Relaxed structures: Pnna SnWO4(110) on P-1 HfZrO4(101) [baddeleyite (-101)]

1 cell of SnWO4(110) on 2 of HfZrO4(101), with [001] along [010]; the film is strained by +4.3% and +4.3% in the plane and −2.5% along its normal. The learned potential PET-MAD placed the film on the substrate, for up to three pairs of terminations. DFT then relaxed up to 6 Å on each side of the interface, with the rest of the substrate held and the rest of the film rigid, and the same atoms of each slab alone.

The interface (20 Hf, 152 O, 18 Sn, 18 W and 20 Zr atoms), relaxed in r2SCAN+rVV10:
228
Lattice="5.1936 0 0 0.0019 13.476 0 0 0 57.6" pbc="T T F"
O 4.848 0.855 6.519
O 4.849 7.593 6.519
O 4.019 3.836 7.441
O 4.02 10.574 7.441
Zr 5.077 5.802 7.463
Zr 5.077 12.54 7.463
O 1.297 4.189 7.657
O 1.298 10.927 7.657
Zr 0.15 2.324 7.842
Zr 0.151 9.062 7.842
O 1.014 0.339 8.507
O 1.015 7.077 8.507
O 3.562 6.022 8.696
O 3.563 12.759 8.696
Hf 2.811 4.038 9.139
Hf 2.812 10.777 9.139
O 3.916 2.04 9.348
O 3.916 8.778 9.348
O 1.409 2.516 9.677
O 1.41 9.254 9.677
Hf 2.447 0.568 9.89
Hf 2.448 7.306 9.89
O 1.786 5.343 10.417
O 1.787 12.081 10.417
O 4.363 4.213 10.608
O 4.364 10.951 10.608
Zr 5.024 2.322 11.274
Zr 5.025 9.059 11.274
O 3.986 0.323 11.424
O 3.987 7.061 11.424
O 1.322 0.786 11.673
O 1.323 7.524 11.673
Zr 0.268 5.521 11.778
Zr 0.269 12.259 11.778
O 0.917 3.595 12.45
O 0.918 10.333 12.45
O 3.504 2.486 12.64
O 3.505 9.224 12.64
Hf 2.853 0.533 13.252
Hf 2.854 7.271 13.252
O 3.889 5.287 13.4
O 3.89 12.025 13.4
O 1.396 5.774 13.655
O 1.397 12.512 13.655
Hf 2.43 3.79 13.803
Hf 2.431 10.528 13.803
O 1.78 1.837 14.415
O 1.781 8.575 14.415
O 4.367 0.728 14.605
O 4.368 7.466 14.605
Zr 5.013 5.521 15.25
Zr 5.015 12.259 15.25
O 3.96 3.54 15.39
O 3.961 10.278 15.39
O 1.311 4.016 15.633
O 1.312 10.754 15.633
Zr 0.258 2.035 15.773
Zr 0.259 8.773 15.773
O 0.903 0.089 16.418
O 0.904 6.827 16.418
O 3.492 5.718 16.609
O 3.493 12.456 16.609
Hf 2.841 3.766 17.22
Hf 2.842 10.504 17.22
O 3.875 1.782 17.368
O 3.876 8.52 17.368
O 1.383 2.268 17.623
O 1.383 9.006 17.623
Hf 2.417 0.285 17.771
Hf 2.418 7.023 17.771
O 1.767 5.07 18.383
O 1.768 11.808 18.383
O 4.354 3.961 18.573
O 4.355 10.699 18.573
Zr 5 2.016 19.219
Zr 5.001 8.754 19.219
O 3.946 0.034 19.358
O 3.947 6.772 19.358
O 1.298 0.511 19.601
O 1.299 7.249 19.601
Zr 0.245 5.267 19.741
Zr 0.246 12.005 19.741
O 0.891 3.322 20.386
O 0.892 10.06 20.386
O 3.478 2.213 20.577
O 3.479 8.951 20.577
Hf 2.818 0.266 21.195
Hf 2.826 7.012 21.213
O 3.873 5.008 21.335
O 3.871 11.76 21.348
O 1.372 5.492 21.601
O 1.374 12.223 21.574
Hf 2.406 10.241 21.728
Hf 2.404 3.509 21.751
O 1.714 1.602 22.299
O 1.748 8.313 22.373
O 4.315 0.447 22.576
O 4.332 7.171 22.58
Zr 4.998 5.225 23.162
Zr 4.996 12.011 23.186
O 3.966 10.014 23.29
O 3.946 3.315 23.377
O 1.314 3.742 23.636
O 1.316 10.485 23.617
Zr 0.235 1.771 23.73
Zr 0.194 8.481 23.808
O 1.101 13.318 24.151
O 0.948 6.502 24.323
O 3.517 5.467 24.584
O 3.661 12.091 24.736
O 3.777 1.438 25.137
Hf 2.751 10.113 25.073
Hf 2.813 3.569 25.276
O 3.835 8.314 25.298
O 1.367 8.678 25.538
Hf 2.394 6.807 25.619
O 1.25 2.067 25.679
Hf 2.348 13.39 25.725
O 2.017 11.398 26.439
O 2.111 5.058 26.61
O 0.378 13.392 26.619
O 4.289 3.359 26.702
W 4.862 1.628 27.049
O 3.257 0.812 27.532
Sn 0.318 11.524 27.746
O 0.644 1.774 28.507
O 1.612 12.677 28.761
Sn 1.881 4.73 28.881
O 0.883 6.714 28.908
O 3.619 7.874 29.09
W 2.318 0.657 29.615
O 3.01 2.376 29.682
O 3.881 5.202 29.684
W 4.695 6.946 30.055
O 3.816 13.251 30.095
O 0.268 11.415 30.832
Sn 4.491 3.328 30.922
O 1.229 0.614 30.999
Sn 1.741 9.956 31.036
O 0.263 8.328 31.162
O 0.92 5.653 31.349
O 3.452 6.61 31.813
W 4.751 12.798 31.877
O 2.875 3.918 32.172
O 4.038 0.999 32.317
W 2.175 5.603 32.623
O 3.401 11.794 32.55
O 0.829 12.714 33.137
O 1.404 10.124 33.252
Sn 5.003 8.531 33.43
Sn 2.424 1.743 33.517
O 1.398 6.984 33.693
O 0.817 4.403 33.792
W 2.185 11.505 34.272
O 3.442 5.302 34.353
O 4.053 2.649 34.66
O 2.92 13.229 34.709
O 3.522 10.566 35.025
W 4.772 4.33 35.097
O 0.95 11.466 35.586
O 0.37 8.877 35.698
Sn 1.962 7.288 35.88
Sn 4.542 0.499 35.968
O 0.373 5.739 36.14
O 0.952 3.154 36.243
W 4.787 10.258 36.721
O 3.523 4.057 36.804
O 2.913 1.4 37.108
O 4.051 11.977 37.159
W 2.195 3.082 37.546
O 3.449 9.317 37.475
O 0.829 10.217 38.034
O 1.403 7.628 38.15
Sn 5.003 6.034 38.328
Sn 2.425 12.722 38.414
O 1.398 4.487 38.59
O 0.816 1.906 38.689
W 2.184 9.008 39.169
O 3.442 2.806 39.25
O 4.053 0.152 39.557
O 2.92 10.732 39.606
O 3.522 8.069 39.923
W 4.772 1.833 39.995
O 0.95 8.969 40.483
O 0.37 6.38 40.595
Sn 1.962 4.791 40.777
Sn 4.544 11.478 40.865
O 0.373 3.242 41.037
O 0.952 0.657 41.141
W 4.787 7.761 41.618
O 3.522 1.56 41.701
O 2.915 12.38 42.005
O 4.051 9.48 42.056
W 2.195 0.585 42.444
O 3.449 6.82 42.372
O 0.828 7.72 42.931
O 1.403 5.131 43.047
Sn 5.002 3.537 43.225
Sn 2.425 10.225 43.312
O 1.397 1.99 43.487
O 0.818 12.885 43.587
W 2.197 6.483 44.089
O 3.442 0.313 44.172
O 4.052 11.12 44.446
O 2.887 8.26 44.498
O 3.565 5.569 44.735
W 4.745 12.757 44.84
O 1.024 6.415 45.431
O 0.368 3.736 45.47
Sn 1.827 2.265 45.704
Sn 4.632 8.66 45.693
O 1.218 11.448 45.866
O 0.269 0.591 46.045
W 4.788 5.116 46.639
O 3.686 12.392 46.702
O 4.117 6.967 46.965
O 3.088 9.626 47.067
O 3.4 4.231 47.169
W 2.225 11.323 47.312
O 0.682 4.992 47.956
Sn 4.737 0.26 48.093
Sn 2.501 7.68 48.158
O 0.948 10.045 48.319
O 1.327 12.597 48.268
O 3.574 11.41 49.066
W 4.747 10.108 49.511
O 3.936 8.512 49.568
O 0.193 10.464 51.049

The strained slab of Pnna SnWO4(110) alone (72 O, 18 Sn and 18 W atoms), relaxed in r2SCAN+rVV10:
108
Lattice="5.1936 0 0 0.0019 13.476 0 0 0 38.4" pbc="T T F"
O 0.197 1.675 6.52
O 3.955 3.607 8.025
W 4.774 2.014 8.067
O 3.621 0.694 8.516
O 1.004 2.066 9.243
O 1.365 12.987 9.29
Sn 2.547 4.433 9.438
Sn 4.769 11.872 9.466
O 0.664 7.108 9.613
W 2.243 0.792 10.257
O 3.131 2.483 10.517
O 3.409 7.857 10.473
O 4.151 5.121 10.637
O 3.712 13.19 10.873
W 4.812 6.964 10.961
O 0.305 11.511 11.509
O 1.231 0.653 11.699
Sn 4.646 3.413 11.917
Sn 1.863 9.848 11.856
O 1.054 5.736 12.139
O 0.419 8.368 12.112
W 4.772 12.833 12.714
O 3.602 6.547 12.85
O 2.906 3.878 13.048
O 4.059 0.992 13.107
O 3.477 11.794 13.39
W 2.236 5.606 13.48
O 0.851 12.715 13.976
O 1.425 10.125 14.091
Sn 5.024 8.531 14.269
Sn 2.445 1.744 14.356
O 1.419 6.984 14.532
O 0.838 4.404 14.631
W 2.206 11.506 15.111
O 3.464 5.303 15.191
O 4.074 2.65 15.498
O 2.942 13.23 15.547
W 4.794 4.33 15.936
O 3.544 10.567 15.864
O 0.972 11.467 16.425
O 0.392 8.878 16.537
Sn 1.984 7.289 16.718
Sn 4.564 0.5 16.807
O 0.395 5.739 16.979
O 0.974 3.154 17.082
O 3.544 4.058 17.642
W 4.809 10.259 17.56
O 2.935 1.401 17.947
O 4.072 11.978 17.998
O 3.471 9.318 18.313
W 2.217 3.083 18.385
O 0.85 10.218 18.873
O 1.425 7.628 18.988
Sn 5.024 6.035 19.166
Sn 2.447 12.723 19.253
O 1.419 4.487 19.429
O 0.838 1.907 19.528
W 2.206 9.009 20.008
O 3.464 2.806 20.089
O 4.074 0.153 20.395
O 2.941 10.733 20.445
W 4.793 1.834 20.833
O 3.544 8.07 20.761
O 0.972 8.97 21.322
O 0.392 6.381 21.434
Sn 1.983 4.792 21.616
Sn 4.565 11.479 21.704
O 0.394 3.243 21.876
O 0.974 0.658 21.979
O 3.544 1.561 22.54
W 4.808 7.762 22.457
O 2.936 12.38 22.844
O 4.072 9.481 22.895
O 3.47 6.821 23.211
W 2.216 0.586 23.282
O 0.85 7.721 23.77
O 1.424 5.131 23.886
Sn 5.024 3.538 24.064
Sn 2.447 10.226 24.151
O 1.419 1.991 24.326
O 0.839 12.886 24.425
W 2.219 6.484 24.927
O 3.463 0.314 25.011
O 2.909 8.261 25.336
O 4.073 11.121 25.285
O 3.586 5.57 25.573
W 4.766 12.758 25.679
O 0.39 3.737 26.309
O 1.045 6.416 26.27
Sn 1.849 2.265 26.543
Sn 4.654 8.661 26.532
O 1.24 11.449 26.705
O 0.291 0.592 26.884
W 4.809 5.117 27.478
O 3.707 12.393 27.541
O 4.139 6.968 27.804
O 3.109 9.626 27.906
O 3.421 4.232 28.007
W 2.246 11.324 28.15
O 0.704 4.993 28.795
Sn 4.758 0.261 28.932
Sn 2.522 7.681 28.997
O 1.348 12.598 29.107
O 0.97 10.046 29.158
O 3.595 11.411 29.904
W 4.768 10.108 30.35
O 3.957 8.513 30.407
O 0.215 10.465 31.888

The interface (20 Hf, 152 O, 18 Sn, 18 W and 20 Zr atoms), relaxed in r2SCAN+rVV10:
228
Lattice="5.1936 0 0 0.0019 13.476 0 0 0 57.6" pbc="T T F"
O 4.848 0.855 7.173
O 4.849 7.593 7.173
O 4.019 3.836 8.096
Zr 5.077 5.802 8.118
O 4.02 10.574 8.096
Zr 5.077 12.54 8.118
O 1.297 4.189 8.312
O 1.298 10.927 8.312
Zr 0.15 2.324 8.497
Zr 0.151 9.062 8.497
O 1.014 0.339 9.162
O 1.015 7.077 9.162
O 3.562 6.022 9.351
O 3.563 12.759 9.351
Hf 2.811 4.038 9.794
Hf 2.812 10.777 9.794
O 3.916 2.04 10.003
O 3.916 8.778 10.003
O 1.409 2.516 10.332
O 1.41 9.254 10.332
Hf 2.447 0.568 10.545
Hf 2.448 7.306 10.545
O 1.786 5.343 11.072
O 1.787 12.081 11.072
O 4.363 4.213 11.263
O 4.364 10.951 11.263
Zr 5.024 2.322 11.929
Zr 5.025 9.059 11.929
O 3.986 0.323 12.079
O 3.987 7.061 12.079
O 1.322 0.786 12.328
O 1.323 7.524 12.328
Zr 0.268 5.521 12.433
Zr 0.269 12.259 12.433
O 0.917 3.595 13.105
O 0.918 10.333 13.105
O 3.504 2.486 13.295
O 3.505 9.224 13.295
Hf 2.853 0.533 13.907
Hf 2.854 7.271 13.907
O 3.889 5.287 14.055
O 3.89 12.025 14.055
O 1.396 5.774 14.31
O 1.397 12.512 14.31
Hf 2.43 3.79 14.458
Hf 2.431 10.528 14.458
O 1.78 1.837 15.069
O 1.781 8.575 15.069
O 4.367 0.728 15.26
O 4.368 7.466 15.26
Zr 5.013 5.521 15.905
Zr 5.015 12.259 15.905
O 3.96 3.54 16.045
O 3.961 10.278 16.045
O 1.311 4.016 16.288
O 1.312 10.754 16.288
Zr 0.258 2.035 16.427
Zr 0.259 8.773 16.427
O 0.903 0.089 17.073
O 0.904 6.827 17.073
O 3.492 5.718 17.263
O 3.493 12.456 17.263
Hf 2.841 3.766 17.875
Hf 2.842 10.504 17.875
O 3.875 1.782 18.023
O 3.876 8.52 18.023
O 1.383 2.268 18.278
O 1.383 9.006 18.278
Hf 2.417 0.285 18.426
Hf 2.418 7.023 18.426
O 1.767 5.07 19.037
O 1.768 11.808 19.037
O 4.354 3.961 19.228
O 4.355 10.699 19.228
Zr 5 2.016 19.873
Zr 5.001 8.754 19.873
O 3.946 0.034 20.013
O 3.947 6.772 20.013
O 1.298 0.511 20.256
O 1.299 7.249 20.256
Zr 0.245 5.267 20.396
Zr 0.246 12.005 20.396
O 0.891 3.322 21.041
O 0.892 10.06 21.041
O 3.478 2.213 21.232
O 3.479 8.951 21.232
Hf 2.815 0.278 21.864
Hf 2.829 7.007 21.864
O 3.872 5.024 21.99
O 3.854 11.759 21.983
O 1.383 5.493 22.257
O 1.36 12.237 22.253
Hf 2.414 3.499 22.397
Hf 2.404 10.238 22.381
O 1.735 1.585 23.021
O 1.752 8.308 23.033
O 4.361 7.185 23.215
O 4.303 0.436 23.254
Zr 5.008 5.252 23.828
Zr 4.996 12.002 23.819
O 3.969 3.31 23.953
O 3.976 10.057 23.967
O 1.318 3.769 24.297
O 1.324 10.482 24.251
Zr 0.195 1.756 24.483
Zr 0.192 8.477 24.458
O 0.928 13.25 24.991
O 0.945 6.565 25.068
O 3.619 5.439 25.27
O 3.568 12.166 25.341
Hf 2.76 10.184 25.744
Hf 2.719 3.461 25.788
O 3.704 8.283 25.829
O 3.82 1.609 25.899
O 1.38 1.949 26.194
Hf 2.447 0.097 26.285
O 1.226 8.886 26.321
Hf 2.442 6.667 26.383
O 1.794 11.458 27.09
O 2.206 4.783 27.165
Sn 0.121 10.323 27.592
O 3.197 0.247 28.211
O 2.466 7.391 28.363
O 5.135 6.818 29.077
O 0.854 9.456 29.349
O 4.971 12.035 29.438
O 0.093 1.528 29.594
W 4.154 0.165 29.708
W 1.337 7.568 29.726
O 2.028 3.004 30.495
Sn 3.505 4.554 30.524
O 2.742 0.361 30.833
O 2.049 6.155 30.809
Sn 1.217 11.08 30.793
O 2.799 8.742 30.932
W 1.244 1.74 31.504
O 0.179 8.025 31.528
O 0.178 0.065 31.635
O 4.598 10.644 31.858
O 5.022 2.721 32.128
W 3.98 8.895 32.246
O 3.18 4.415 32.773
O 2.294 1.831 32.937
Sn 1.585 6.01 33.035
Sn 4.091 12.668 33.194
O 3.208 7.478 33.292
O 2.534 10.063 33.383
W 3.931 3.04 33.883
O 0.002 9.24 33.965
O 4.667 1.321 34.321
O 0.612 11.897 34.269
O 0.075 3.981 34.636
W 1.329 10.216 34.708
O 2.696 3.08 35.196
O 2.121 5.67 35.311
Sn 3.716 7.264 35.489
Sn 1.099 0.576 35.576
O 2.127 8.811 35.752
O 2.708 11.391 35.851
W 1.34 4.289 36.331
O 0.083 10.492 36.412
O 4.666 13.146 36.718
O 0.605 2.566 36.767
O 0.003 5.228 37.084
W 3.946 11.465 37.156
O 2.575 4.328 37.645
O 3.155 6.918 37.757
Sn 1.563 8.507 37.939
Sn 4.175 1.819 38.027
O 3.152 10.056 38.199
O 2.572 12.641 38.302
W 3.931 5.537 38.78
O 0.002 11.737 38.863
O 0.61 0.918 39.167
O 4.668 3.817 39.218
O 0.076 6.477 39.534
W 1.33 12.712 39.605
O 2.696 5.577 40.093
O 2.122 8.167 40.208
Sn 3.716 9.761 40.386
Sn 1.099 3.072 40.473
O 2.127 11.308 40.649
O 2.707 0.412 40.748
W 1.341 6.786 41.228
O 0.083 12.989 41.309
O 4.664 2.167 41.616
O 0.605 5.063 41.665
O 0.003 7.725 41.982
W 3.945 0.486 42.053
O 2.575 6.825 42.542
O 3.155 9.415 42.654
Sn 1.563 11.004 42.836
Sn 4.175 4.316 42.924
O 3.152 12.553 43.096
O 2.571 1.662 43.199
W 3.932 8.033 43.677
O 0 0.758 43.76
O 0.61 3.415 44.064
O 4.668 6.314 44.115
O 0.076 8.974 44.431
W 1.328 1.733 44.502
O 2.697 8.127 44.999
O 2.187 10.73 45.059
Sn 1.195 5.877 45.358
Sn 3.664 12.343 45.359
O 2.858 3.028 45.503
O 2.013 0.404 45.664
W 1.407 9.424 46.168
O 0.144 2.06 46.291
O 4.944 4.765 46.68
O 0.71 7.646 46.691
O 5.181 10.317 46.686
W 4.059 3.203 46.784
O 2.541 9.59 47.522
O 2.993 12.117 47.499
O 2.514 4.713 47.573
Sn 1.526 13.471 48.02
Sn 4.458 7.372 48.245
O 3.457 2.344 48.303
W 3.974 10.877 48.685
O 0.222 11.953 48.779
O 4.706 9.239 49.07
O 0.426 3.545 49.242
W 1.733 4.782 49.151
O 1.035 6.387 49.374
O 3.08 11.281 50.08
Sn 4.11 2.466 50.272
O 2.942 4.312 50.406

The strained slab of Pnna SnWO4(110) alone (72 O, 18 Sn and 18 W atoms), relaxed in r2SCAN+rVV10:
108
Lattice="5.1936 0 0 0.0019 13.476 0 0 0 35.84" pbc="T T F"
O 3.447 0.605 6.58
O 2.608 7.659 7.424
Sn 3.615 9.581 7.556
O 0.17 6.412 7.764
W 4.01 0.368 8.167
O 0.367 9.128 8.158
O 4.719 12.171 8.257
O 0.083 1.589 8.508
W 1.224 7.489 8.557
O 2.576 0.53 9.296
O 1.982 3.179 9.382
Sn 3.548 4.625 9.486
O 2.892 8.961 9.665
Sn 1.059 11.595 9.657
O 2.083 6.216 9.759
W 1.256 1.801 10.281
O 0.138 7.953 10.401
O 0.4 13.465 10.642
O 4.653 10.681 10.728
O 5.008 2.685 10.989
W 3.996 8.955 11.099
O 2.374 1.849 11.685
O 3.187 4.452 11.662
Sn 1.529 6.073 11.875
O 3.153 7.567 12.1
Sn 4.112 12.794 12.059
O 2.516 10.102 12.224
W 3.918 3.048 12.728
O 5.182 9.248 12.811
O 0.598 11.905 13.115
O 4.654 1.329 13.166
O 0.062 3.989 13.482
W 1.316 10.224 13.553
O 2.682 3.088 14.041
O 2.108 5.678 14.156
Sn 3.702 7.272 14.334
Sn 1.086 0.584 14.421
O 2.114 8.819 14.597
O 2.695 11.4 14.696
W 1.327 4.297 15.176
O 0.069 10.5 15.257
O 0.591 2.574 15.613
O 4.652 13.154 15.564
O 5.183 5.237 15.93
W 3.933 11.473 16.001
O 2.561 4.336 16.49
O 3.141 6.926 16.602
Sn 1.55 8.515 16.784
Sn 4.161 1.827 16.872
O 3.138 10.064 17.044
O 2.559 12.649 17.147
W 3.918 5.545 17.625
O 5.182 11.745 17.708
O 0.596 0.926 18.012
O 4.654 3.826 18.063
O 0.062 6.485 18.379
W 1.316 12.72 18.45
O 2.683 5.585 18.938
O 2.108 8.175 19.054
Sn 3.702 9.769 19.232
Sn 1.086 3.08 19.319
O 2.114 11.316 19.494
O 2.693 0.42 19.594
W 1.327 6.794 20.073
O 0.069 12.997 20.154
O 4.651 2.175 20.461
O 0.592 5.071 20.51
O 5.183 7.733 20.827
W 3.931 0.494 20.899
O 2.561 6.833 21.387
O 3.141 9.423 21.5
Sn 1.55 11.012 21.681
Sn 4.162 4.324 21.77
O 3.139 12.561 21.941
O 2.557 1.67 22.045
W 3.918 8.041 22.522
O 5.181 0.766 22.605
O 0.597 3.423 22.909
O 4.654 6.322 22.96
W 1.315 1.741 23.348
O 0.062 8.982 23.276
O 2.683 8.135 23.844
O 2.174 10.739 23.905
Sn 1.182 5.885 24.203
Sn 3.65 12.351 24.205
O 2.844 3.036 24.348
O 1.999 0.413 24.51
W 1.394 9.432 25.014
O 0.13 2.068 25.137
O 4.931 4.773 25.525
O 0.696 7.654 25.536
O 5.167 10.325 25.532
W 4.045 3.211 25.629
O 2.98 12.126 26.344
O 2.5 4.721 26.418
O 2.527 9.598 26.367
Sn 1.511 0.003 26.866
O 3.443 2.352 27.149
Sn 4.444 7.38 27.09
W 3.96 10.886 27.531
O 0.209 11.961 27.624
O 4.692 9.247 27.916
W 1.719 4.79 27.996
O 0.413 3.553 28.087
O 1.022 6.395 28.219
O 3.066 11.289 28.926
Sn 4.097 2.474 29.117
O 2.928 4.32 29.251

The interface (20 Hf, 152 O, 18 Sn, 18 W and 20 Zr atoms), relaxed in r2SCAN+rVV10:
228
Lattice="5.1936 0 0 0.0019 13.476 0 0 0 57.6" pbc="T T F"
O 3.058 5.844 7.183
O 3.059 12.582 7.183
O 3.867 2.094 8.084
Hf 2.816 4.057 8.11
O 3.868 8.832 8.084
Hf 2.817 10.795 8.11
O 1.419 2.438 8.289
O 1.42 9.175 8.289
Hf 2.558 0.579 8.492
Hf 2.559 7.317 8.492
O 1.662 5.322 9.123
O 1.663 12.06 9.123
O 4.304 4.267 9.352
O 4.305 11.005 9.352
Zr 5.082 2.293 9.786
Zr 5.083 9.031 9.786
O 3.954 0.296 9.996
O 3.955 7.034 9.996
O 1.316 0.764 10.313
O 1.317 7.502 10.313
Zr 0.256 5.556 10.536
Zr 0.257 12.294 10.536
O 0.926 3.598 11.072
O 0.927 10.336 11.072
O 3.525 2.464 11.276
O 3.526 9.202 11.276
Hf 2.854 0.568 11.902
Hf 2.855 7.306 11.902
O 3.876 5.305 12.065
O 3.877 12.043 12.065
O 1.389 5.781 12.329
O 1.39 12.519 12.329
Hf 2.434 3.766 12.434
Hf 2.435 10.504 12.434
O 1.78 1.837 13.076
O 1.781 8.575 13.076
O 4.367 0.728 13.267
O 4.368 7.466 13.267
Zr 5.013 5.521 13.912
Zr 5.015 12.259 13.912
O 3.96 3.54 14.052
O 3.961 10.278 14.052
O 1.311 4.016 14.295
O 1.312 10.754 14.295
Zr 0.258 2.035 14.434
Zr 0.259 8.773 14.434
O 0.903 0.089 15.08
O 0.904 6.827 15.08
O 3.492 5.718 15.27
O 3.493 12.456 15.27
Hf 2.841 3.766 15.882
Hf 2.842 10.504 15.882
O 3.875 1.782 16.03
O 3.876 8.52 16.03
O 1.383 2.268 16.285
O 1.383 9.006 16.285
Hf 2.417 0.285 16.433
Hf 2.418 7.023 16.433
O 1.767 5.07 17.044
O 1.768 11.808 17.044
O 4.354 3.961 17.235
O 4.355 10.699 17.235
Zr 5 2.016 17.88
Zr 5.001 8.754 17.88
O 3.946 0.034 18.02
O 3.947 6.772 18.02
O 1.298 0.511 18.263
O 1.299 7.249 18.263
Zr 0.245 5.267 18.403
Zr 0.246 12.005 18.403
O 0.891 3.322 19.048
O 0.892 10.06 19.048
O 3.478 2.213 19.239
O 3.479 8.951 19.239
Hf 2.828 0.261 19.85
Hf 2.829 6.998 19.85
O 3.863 5.015 19.998
O 3.864 11.753 19.998
O 1.37 5.501 20.253
O 1.371 12.239 20.253
Hf 2.404 3.517 20.401
Hf 2.405 10.255 20.401
O 1.754 1.565 21.012
O 1.755 8.303 21.012
O 4.341 0.456 21.203
O 4.342 7.194 21.203
Zr 5 5.264 21.863
Zr 4.988 11.992 21.864
O 3.949 3.275 21.981
O 3.933 10.015 21.985
O 1.291 3.739 22.237
O 1.269 10.471 22.24
Zr 0.232 1.746 22.355
Zr 0.223 8.485 22.374
O 0.894 6.574 23.027
O 0.867 13.297 23.049
O 3.431 12.179 23.2
O 3.497 5.426 23.255
Hf 2.811 3.508 23.804
Hf 2.804 10.238 23.809
O 3.809 1.56 23.948
O 3.82 8.29 23.939
O 1.315 2.001 24.246
O 1.328 8.761 24.291
Hf 2.431 13.46 24.449
Hf 2.427 6.743 24.473
O 1.695 4.757 24.971
O 1.706 11.54 25.049
O 4.233 10.435 25.204
O 4.234 3.674 25.304
Zr 5.035 1.683 25.732
Zr 5.08 8.454 25.789
O 4.072 13.266 25.81
O 3.971 6.595 25.886
O 1.239 6.93 26.174
O 1.378 0.361 26.299
Zr 0.166 5.08 26.27
Zr 0.183 11.669 26.368
O 0.803 2.957 27.096
O 0.375 9.781 27.177
Sn 2.464 1.819 27.614
O 4.503 5.22 28.2
O 0.037 12.41 28.371
O 2.556 11.79 29.056
O 1.678 0.962 29.352
O 2.748 3.531 29.436
O 2.41 6.501 29.583
W 3.554 5.145 29.695
W 1.177 12.554 29.726
O 0.486 7.99 30.491
Sn 4.198 9.535 30.529
Sn 1.292 2.59 30.782
O 4.959 5.351 30.826
O 0.46 11.14 30.806
O 4.91 0.26 30.932
W 1.266 6.721 31.498
O 2.339 13.002 31.524
O 2.324 5.044 31.632
O 3.1 2.15 31.856
O 2.686 7.699 32.122
W 3.725 0.404 32.243
O 4.522 9.398 32.77
O 0.217 6.814 32.932
Sn 0.926 10.993 33.031
Sn 3.608 4.171 33.185
O 4.498 12.463 33.289
O 5.167 1.571 33.381
W 3.771 8.02 33.879
O 2.507 0.745 33.961
O 1.898 3.402 34.265
O 3.034 6.301 34.317
O 2.433 8.961 34.632
W 1.179 1.72 34.704
O 5.006 8.061 35.192
O 0.388 10.651 35.307
Sn 3.988 12.245 35.485
Sn 1.409 5.556 35.572
O 0.381 0.316 35.748
O 4.994 2.896 35.847
W 1.169 9.27 36.327
O 2.426 1.997 36.408
O 3.037 4.651 36.714
O 1.903 7.546 36.764
O 2.507 10.209 37.08
W 3.756 2.97 37.152
O 5.128 9.309 37.641
O 4.549 11.898 37.753
Sn 0.945 0.011 37.935
Sn 3.527 6.8 38.023
O 4.551 1.561 38.195
O 5.13 4.146 38.298
W 3.771 10.517 38.776
O 2.507 3.242 38.859
O 1.898 5.899 39.163
O 3.035 8.798 39.214
O 2.434 11.458 39.53
W 1.18 4.217 39.601
O 5.007 10.558 40.089
O 0.388 13.148 40.204
Sn 3.986 1.266 40.382
Sn 1.409 8.053 40.469
O 0.382 2.812 40.645
O 4.995 5.393 40.744
W 1.169 11.767 41.224
O 2.427 4.494 41.305
O 3.038 7.147 41.612
O 1.904 10.043 41.661
W 3.756 5.466 42.049
O 2.507 12.706 41.978
O 5.128 11.806 42.538
O 4.547 0.919 42.65
Sn 0.946 2.508 42.832
Sn 3.527 9.297 42.92
O 4.551 4.057 43.092
O 5.131 6.643 43.195
W 3.772 13.014 43.673
O 2.507 5.739 43.756
O 1.898 8.396 44.06
O 3.035 11.295 44.111
O 2.432 0.479 44.427
W 1.18 6.714 44.498
O 5.007 13.108 44.995
O 0.321 2.235 45.056
Sn 4.039 3.848 45.356
Sn 1.314 10.857 45.354
O 4.845 8.008 45.499
O 0.495 5.385 45.661
W 1.101 0.929 46.164
O 2.364 7.04 46.287
O 2.522 1.822 46.682
O 2.759 9.746 46.676
O 1.8 12.627 46.687
W 3.643 8.184 46.78
O 5.161 1.095 47.518
O 4.709 3.622 47.495
O 5.189 9.694 47.569
Sn 0.983 4.976 48.017
Sn 3.245 12.352 48.241
O 4.245 7.325 48.299
W 3.729 2.382 48.682
O 2.287 3.458 48.775
O 2.996 0.743 49.066
W 0.776 9.763 49.147
O 2.083 8.526 49.238
O 1.474 11.368 49.37
O 4.623 2.786 50.077
Sn 3.592 7.447 50.268
O 4.761 9.293 50.402
